Relaxed structures from a DFT study of Al(CH3CH(CH2)CH3)(CH3CH(CH3)O) adsorbed on Al-terminated Al3Ti(110)

They can include metastable forms and reference structures, such as a clean host or a free molecule. Learned potentials proposed many of the starting structures, and made any amorphous part.

A slab (Al67C7H16OTi18), relaxed in rev-vdW-DF2 with the first 48 atoms held:
109
Lattice="10.842 0 0 -2.7105 12.9145 0 0 0 27.5" pbc="T T F"
Al 1.355 2.152 6
Al 4.066 2.152 6
Al 6.776 2.152 6
Al 9.487 2.152 6
Al -1.355 6.457 6
Al 1.355 6.457 6
Al 4.066 6.457 6
Al 6.776 6.457 6
Al -1.355 10.762 6
Al 1.355 10.762 6
Al 4.066 10.762 6
Al 6.776 10.762 6
Al 0 0 7.355
Ti 2.711 0 7.355
Al 5.421 0 7.355
Ti 8.132 0 7.355
Ti 0 4.305 7.355
Al 2.71 4.305 7.355
Ti 5.421 4.305 7.355
Al 8.132 4.305 7.355
Al 0 8.61 7.355
Ti 2.711 8.61 7.355
Al 5.421 8.61 7.355
Ti 8.131 8.61 7.355
Al 1.355 2.152 8.71
Al 4.066 2.152 8.71
Al 6.776 2.152 8.71
Al 9.487 2.152 8.71
Al -1.355 6.457 8.71
Al 1.355 6.457 8.71
Al 4.066 6.457 8.71
Al 6.776 6.457 8.71
Al -1.355 10.762 8.71
Al 1.355 10.762 8.71
Al 4.066 10.762 8.71
Al 6.776 10.762 8.71
Ti 0 0 10.066
Al 2.711 0 10.066
Ti 5.421 0 10.066
Al 8.132 0 10.066
Al 0 4.305 10.066
Ti 2.71 4.305 10.066
Al 5.421 4.305 10.066
Ti 8.132 4.305 10.066
Ti 0 8.61 10.066
Al 2.711 8.61 10.066
Ti 5.421 8.61 10.066
Al 8.131 8.61 10.066
Al 1.356 2.15 11.412
Al 4.066 2.153 11.411
Al 6.78 2.156 11.406
Al 9.49 2.151 11.409
Al 6.774 6.449 11.383
Al 1.348 6.459 11.409
Al 4.061 6.452 11.411
Al 9.481 6.462 11.415
Al -1.361 10.762 11.439
Al 1.354 10.765 11.38
Al 4.065 10.765 11.403
Al 6.774 10.759 11.375
Ti -0.006 4.31 12.796
Ti 5.415 4.3 12.785
Ti 2.703 8.611 12.777
Ti 8.108 8.614 12.794
Ti 0.013 12.906 12.787
Ti 5.428 12.913 12.78
Al 5.387 8.588 12.915
Al -0.002 8.652 12.92
Al 5.435 0.02 12.952
Al 2.702 4.301 12.971
Al 8.128 4.312 12.976
Al -2.694 12.88 12.99
Al 6.726 6.428 14.003
Al 1.404 10.781 14.005
Al 6.731 10.759 13.978
Al 1.357 2.143 14.065
Al 4.063 2.148 14.065
Al 6.781 2.151 14.062
Al 9.489 2.151 14.06
Al -1.352 6.481 14.059
Al 1.347 6.471 14.064
Al 4.043 6.458 14.069
Al 4.064 10.758 14.051
Al -1.276 10.801 14.215
Al 8.108 8.742 15.487
O -1.589 10.144 15.967
H 5.248 8.659 16.311
H -0.112 12.349 16.649
H 1.013 10.001 16.82
H 7.085 6.961 16.999
C 7.173 8.059 17.11
H 6.442 10.742 17.077
H -1.814 12.523 17.157
C 5.763 8.664 17.294
C -1.052 10.495 17.282
H 0.053 8.629 17.431
C -0.869 12 17.37
C 0.226 9.711 17.535
C 5.845 10.118 17.765
H 4.845 10.577 17.834
H 4.808 6.796 17.896
H 7.761 8.209 18.037
H -1.824 10.18 18.005
C 4.906 7.833 18.254
H 3.892 8.255 18.355
H -0.538 12.28 18.381
H 0.598 9.906 18.552
H 6.314 10.176 18.762
H 5.364 7.802 19.256

A slab (Al67C7H16OTi18), relaxed in rev-vdW-DF2 with the first 48 atoms held:
109
Lattice="10.842 0 0 -2.7105 12.9145 0 0 0 27.5" pbc="T T F"
Al 1.355 2.152 6
Al 4.066 2.152 6
Al 6.776 2.152 6
Al 9.487 2.152 6
Al -1.355 6.457 6
Al 1.355 6.457 6
Al 4.066 6.457 6
Al 6.776 6.457 6
Al -1.355 10.762 6
Al 1.355 10.762 6
Al 4.066 10.762 6
Al 6.776 10.762 6
Al 0 0 7.355
Ti 2.711 0 7.355
Al 5.421 0 7.355
Ti 8.132 0 7.355
Ti 0 4.305 7.355
Al 2.71 4.305 7.355
Ti 5.421 4.305 7.355
Al 8.132 4.305 7.355
Al 0 8.61 7.355
Ti 2.711 8.61 7.355
Al 5.421 8.61 7.355
Ti 8.131 8.61 7.355
Al 1.355 2.152 8.71
Al 4.066 2.152 8.71
Al 6.776 2.152 8.71
Al 9.487 2.152 8.71
Al -1.355 6.457 8.71
Al 1.355 6.457 8.71
Al 4.066 6.457 8.71
Al 6.776 6.457 8.71
Al -1.355 10.762 8.71
Al 1.355 10.762 8.71
Al 4.066 10.762 8.71
Al 6.776 10.762 8.71
Ti 0 0 10.066
Al 2.711 0 10.066
Ti 5.421 0 10.066
Al 8.132 0 10.066
Al 0 4.305 10.066
Ti 2.71 4.305 10.066
Al 5.421 4.305 10.066
Ti 8.132 4.305 10.066
Ti 0 8.61 10.066
Al 2.711 8.61 10.066
Ti 5.421 8.61 10.066
Al 8.131 8.61 10.066
Al 1.358 2.144 11.38
Al 4.071 2.148 11.408
Al 6.783 2.155 11.409
Al 9.493 2.155 11.417
Al -1.35 6.455 11.434
Al 1.358 6.452 11.386
Al 4.066 6.46 11.404
Al 6.777 6.46 11.383
Al -1.357 10.759 11.413
Al 1.354 10.76 11.408
Al 4.063 10.765 11.409
Al 6.775 10.763 11.409
Ti 8.136 0.01 12.795
Ti 0.025 4.308 12.798
Ti 5.428 4.305 12.78
Ti 2.705 8.607 12.78
Ti 8.119 8.6 12.79
Ti 0.007 12.905 12.786
Al 2.744 4.288 12.915
Al 8.131 4.343 12.911
Al 0.004 0.004 12.979
Al -0.014 8.576 12.987
Al 5.407 8.627 12.952
Al 2.718 12.91 12.968
Al 1.403 2.126 14
Al 1.398 6.452 13.997
Al 6.723 6.477 14.011
Al 4.087 2.151 14.062
Al 6.783 2.163 14.062
Al 9.483 2.176 14.06
Al 4.065 6.454 14.054
Al -1.361 10.75 14.066
Al 1.352 10.756 14.059
Al 4.064 10.76 14.066
Al 6.78 10.758 14.064
Al 9.41 6.493 14.19
Al -0.009 4.446 15.51
O -1.216 5.818 15.942
H 2.854 4.086 16.199
H 7.504 4.353 16.653
H 7.987 6.788 16.711
H 0.857 2.6 17.027
C 0.921 3.703 17.112
C 8.749 6.076 17.083
H 1.971 6.267 17.115
C 2.405 4.118 17.215
C 8.059 4.787 17.499
H 3.166 2.126 17.689
C 2.543 5.552 17.73
H 3.594 5.881 17.725
H -0.803 7.65 17.821
H 8.79 4.046 17.861
C 3.21 3.151 18.089
H 4.271 3.449 18.143
H 0.405 3.952 18.059
C -1.293 6.737 18.191
H 7.345 4.984 18.313
H -0.519 6.058 18.578
H 2.169 5.628 18.765
H 8.884 7.014 19.023
H 2.808 3.13 19.115

A slab (Al67C7H16OTi18), relaxed in rev-vdW-DF2 with the first 48 atoms held:
109
Lattice="10.842 0 0 -2.7105 12.9145 0 0 0 27.5" pbc="T T F"
Al 1.355 2.152 6
Al 4.066 2.152 6
Al 6.776 2.152 6
Al 9.487 2.152 6
Al -1.355 6.457 6
Al 1.355 6.457 6
Al 4.066 6.457 6
Al 6.776 6.457 6
Al -1.355 10.762 6
Al 1.355 10.762 6
Al 4.066 10.762 6
Al 6.776 10.762 6
Al 0 0 7.355
Ti 2.711 0 7.355
Al 5.421 0 7.355
Ti 8.132 0 7.355
Ti 0 4.305 7.355
Al 2.71 4.305 7.355
Ti 5.421 4.305 7.355
Al 8.132 4.305 7.355
Al 0 8.61 7.355
Ti 2.711 8.61 7.355
Al 5.421 8.61 7.355
Ti 8.131 8.61 7.355
Al 1.355 2.152 8.71
Al 4.066 2.152 8.71
Al 6.776 2.152 8.71
Al 9.487 2.152 8.71
Al -1.355 6.457 8.71
Al 1.355 6.457 8.71
Al 4.066 6.457 8.71
Al 6.776 6.457 8.71
Al -1.355 10.762 8.71
Al 1.355 10.762 8.71
Al 4.066 10.762 8.71
Al 6.776 10.762 8.71
Ti 0 0 10.066
Al 2.711 0 10.066
Ti 5.421 0 10.066
Al 8.132 0 10.066
Al 0 4.305 10.066
Ti 2.71 4.305 10.066
Al 5.421 4.305 10.066
Ti 8.132 4.305 10.066
Ti 0 8.61 10.066
Al 2.711 8.61 10.066
Ti 5.421 8.61 10.066
Al 8.131 8.61 10.066
Al 1.356 2.15 11.412
Al 4.066 2.153 11.411
Al 6.781 2.156 11.406
Al 9.49 2.151 11.409
Al 6.774 6.449 11.383
Al 1.348 6.46 11.409
Al 4.061 6.452 11.412
Al 9.481 6.462 11.416
Al -1.361 10.763 11.439
Al 1.354 10.765 11.379
Al 4.065 10.765 11.403
Al 6.774 10.759 11.374
Ti 8.138 -0.001 12.779
Ti -0.006 4.31 12.797
Ti 5.414 4.301 12.785
Ti 2.703 8.611 12.777
Ti 8.108 8.615 12.795
Ti 0.013 12.906 12.787
Al 5.387 8.588 12.916
Al -0.002 8.652 12.92
Al 5.435 0.021 12.952
Al 2.702 4.302 12.971
Al 8.128 4.313 12.976
Al -2.694 12.881 12.989
Al 6.725 6.429 14.004
Al 1.403 10.782 14.004
Al 6.731 10.761 13.976
Al 1.357 2.144 14.065
Al 4.063 2.148 14.065
Al 6.781 2.152 14.062
Al 9.489 2.152 14.06
Al -1.352 6.482 14.062
Al 1.347 6.472 14.064
Al 4.043 6.459 14.07
Al 4.063 10.76 14.05
Al -1.276 10.8 14.215
Al 8.101 8.745 15.488
O -1.585 10.14 15.967
H 5.238 8.771 16.315
H -0.166 12.379 16.645
H 1.028 10.068 16.813
H 7.002 7.001 16.992
C 7.139 8.094 17.108
H 6.516 10.809 17.064
H -1.867 12.506 17.172
C 5.758 8.76 17.297
C -1.051 10.499 17.28
H 0.107 8.663 17.409
C -0.906 12.008 17.372
C 0.249 9.748 17.525
C 5.903 10.211 17.762
H 4.924 10.709 17.842
H 4.723 6.938 17.91
H 7.734 8.212 18.035
H -1.809 10.16 18.006
C 4.87 7.97 18.263
H 3.877 8.438 18.369
H -0.572 12.293 18.38
H 0.616 9.943 18.544
H 6.386 10.252 18.753
H 5.332 7.921 19.263

A slab (Al67C7H16OTi18), relaxed in rev-vdW-DF2 with the first 48 atoms held:
109
Lattice="10.842 0 0 -2.7105 12.9145 0 0 0 27.5" pbc="T T F"
Al 1.355 2.152 6
Al 4.066 2.152 6
Al 6.776 2.152 6
Al 9.487 2.152 6
Al -1.355 6.457 6
Al 1.355 6.457 6
Al 4.066 6.457 6
Al 6.776 6.457 6
Al -1.355 10.762 6
Al 1.355 10.762 6
Al 4.066 10.762 6
Al 6.776 10.762 6
Al 0 0 7.355
Ti 2.711 0 7.355
Al 5.421 0 7.355
Ti 8.132 0 7.355
Ti 0 4.305 7.355
Al 2.71 4.305 7.355
Ti 5.421 4.305 7.355
Al 8.132 4.305 7.355
Al 0 8.61 7.355
Ti 2.711 8.61 7.355
Al 5.421 8.61 7.355
Ti 8.131 8.61 7.355
Al 1.355 2.152 8.71
Al 4.066 2.152 8.71
Al 6.776 2.152 8.71
Al 9.487 2.152 8.71
Al -1.355 6.457 8.71
Al 1.355 6.457 8.71
Al 4.066 6.457 8.71
Al 6.776 6.457 8.71
Al -1.355 10.762 8.71
Al 1.355 10.762 8.71
Al 4.066 10.762 8.71
Al 6.776 10.762 8.71
Ti 0 0 10.066
Al 2.711 0 10.066
Ti 5.421 0 10.066
Al 8.132 0 10.066
Al 0 4.305 10.066
Ti 2.71 4.305 10.066
Al 5.421 4.305 10.066
Ti 8.132 4.305 10.066
Ti 0 8.61 10.066
Al 2.711 8.61 10.066
Ti 5.421 8.61 10.066
Al 8.131 8.61 10.066
Al 4.064 2.15 11.412
Al 1.354 2.154 11.41
Al 6.775 2.15 11.408
Al 9.484 2.157 11.409
Al 4.068 6.449 11.381
Al -1.348 6.46 11.41
Al 1.361 6.461 11.419
Al 6.782 6.453 11.411
Al -1.355 10.765 11.378
Al 1.361 10.762 11.438
Al 4.068 10.759 11.376
Al 6.777 10.766 11.405
Ti 8.127 -0.001 12.778
Ti 0.005 4.315 12.796
Ti 5.428 4.296 12.786
Ti 2.735 8.616 12.793
Ti 8.139 8.611 12.777
Ti -0.013 12.905 12.787
Al 0.002 8.649 12.919
Al 5.455 8.591 12.917
Al 10.829 0.021 12.953
Al 2.714 4.31 12.979
Al 8.138 4.304 12.97
Al 2.694 12.88 12.989
Al 4.114 6.43 14.003
Al -1.405 10.78 14.001
Al 4.113 10.764 13.978
Al 4.06 2.143 14.064
Al 6.773 2.148 14.059
Al 1.36 2.152 14.064
Al 9.486 2.152 14.067
Al -1.347 6.473 14.065
Al 1.353 6.481 14.065
Al 6.798 6.46 14.068
Al 6.778 10.762 14.054
Al 1.276 10.795 14.213
Al 2.746 8.746 15.486
O 1.582 10.136 15.965
H 5.61 8.806 16.352
H -0.009 12.264 16.645
H -1.023 9.858 16.771
H 3.865 7.012 16.99
C 3.706 8.101 17.111
H 4.286 10.827 17.069
H 1.675 12.511 17.182
C 5.072 8.791 17.323
C 1.008 10.449 17.274
H -0.009 8.531 17.391
C 0.752 11.942 17.374
C -0.235 9.602 17.499
C 4.895 10.241 17.779
H 5.865 10.755 17.876
H 6.124 6.988 17.963
H 3.096 8.203 18.03
H 1.782 10.163 18.007
C 5.952 8.019 18.311
H 6.934 8.503 18.437
H 0.392 12.195 18.382
H -0.634 9.771 18.511
H 4.394 10.278 18.762
H 5.469 7.965 19.3

A slab (Al67C7H16OTi18), relaxed in rev-vdW-DF2 with the first 48 atoms held:
109
Lattice="10.842 0 0 -2.7105 12.9145 0 0 0 27.5" pbc="T T F"
Al 1.355 2.152 6
Al 4.066 2.152 6
Al 6.776 2.152 6
Al 9.487 2.152 6
Al -1.355 6.457 6
Al 1.355 6.457 6
Al 4.066 6.457 6
Al 6.776 6.457 6
Al -1.355 10.762 6
Al 1.355 10.762 6
Al 4.066 10.762 6
Al 6.776 10.762 6
Al 0 0 7.355
Ti 2.711 0 7.355
Al 5.421 0 7.355
Ti 8.132 0 7.355
Ti 0 4.305 7.355
Al 2.71 4.305 7.355
Ti 5.421 4.305 7.355
Al 8.132 4.305 7.355
Al 0 8.61 7.355
Ti 2.711 8.61 7.355
Al 5.421 8.61 7.355
Ti 8.131 8.61 7.355
Al 1.355 2.152 8.71
Al 4.066 2.152 8.71
Al 6.776 2.152 8.71
Al 9.487 2.152 8.71
Al -1.355 6.457 8.71
Al 1.355 6.457 8.71
Al 4.066 6.457 8.71
Al 6.776 6.457 8.71
Al -1.355 10.762 8.71
Al 1.355 10.762 8.71
Al 4.066 10.762 8.71
Al 6.776 10.762 8.71
Ti 0 0 10.066
Al 2.711 0 10.066
Ti 5.421 0 10.066
Al 8.132 0 10.066
Al 0 4.305 10.066
Ti 2.71 4.305 10.066
Al 5.421 4.305 10.066
Ti 8.132 4.305 10.066
Ti 0 8.61 10.066
Al 2.711 8.61 10.066
Ti 5.421 8.61 10.066
Al 8.131 8.61 10.066
Al 1.351 2.149 11.41
Al 4.064 2.146 11.376
Al 6.771 2.157 11.412
Al 9.479 2.155 11.409
Al 1.355 6.46 11.407
Al 4.064 6.453 11.383
Al 6.77 6.457 11.435
Al 9.485 6.46 11.375
Al -1.355 10.762 11.412
Al 1.36 10.767 11.408
Al 4.069 10.761 11.41
Al 6.777 10.76 11.41
Ti 8.125 0.007 12.796
Ti -0.007 4.307 12.777
Ti 5.399 4.308 12.801
Ti 2.717 8.61 12.783
Ti 8.145 8.6 12.786
Ti -0.006 12.913 12.781
Al 2.676 4.289 12.914
Al 8.132 4.347 12.918
Al 5.417 0.014 12.975
Al 0.015 8.632 12.956
Al 5.437 8.573 12.99
Al 8.123 12.912 12.969
Al 4.013 2.132 13.993
Al -1.307 6.479 13.998
Al 4.017 6.455 13.994
Al 1.333 2.154 14.065
Al 6.782 2.183 14.054
Al 9.48 2.166 14.064
Al 1.352 6.453 14.06
Al -1.358 10.759 14.066
Al 1.359 10.768 14.064
Al 4.069 10.764 14.062
Al 6.778 10.755 14.061
Al 6.853 6.487 14.202
Al 5.384 4.445 15.512
O 6.574 5.836 15.958
H 5.18 1.263 16.515
H 7.428 8.358 16.564
H 9.152 6.473 16.795
H 3.36 3.794 16.901
H 3.515 1.32 17.148
H 5.757 8.093 17.136
C 4.417 3.949 17.194
H 8.622 4.856 17.339
C 7.032 6.338 17.252
C 6.812 7.841 17.318
C 4.576 1.413 17.43
H 6.986 2.817 17.531
C 8.48 5.936 17.485
H 4.409 4.874 17.806
H 6.394 5.842 18.001
H 4.821 0.583 18.112
C 4.875 2.767 18.075
H 7.096 8.222 18.31
C 6.358 2.861 18.441
H 8.782 6.192 18.513
H 4.3 2.806 19.02
H 6.59 3.799 18.968
H 6.666 2.027 19.09
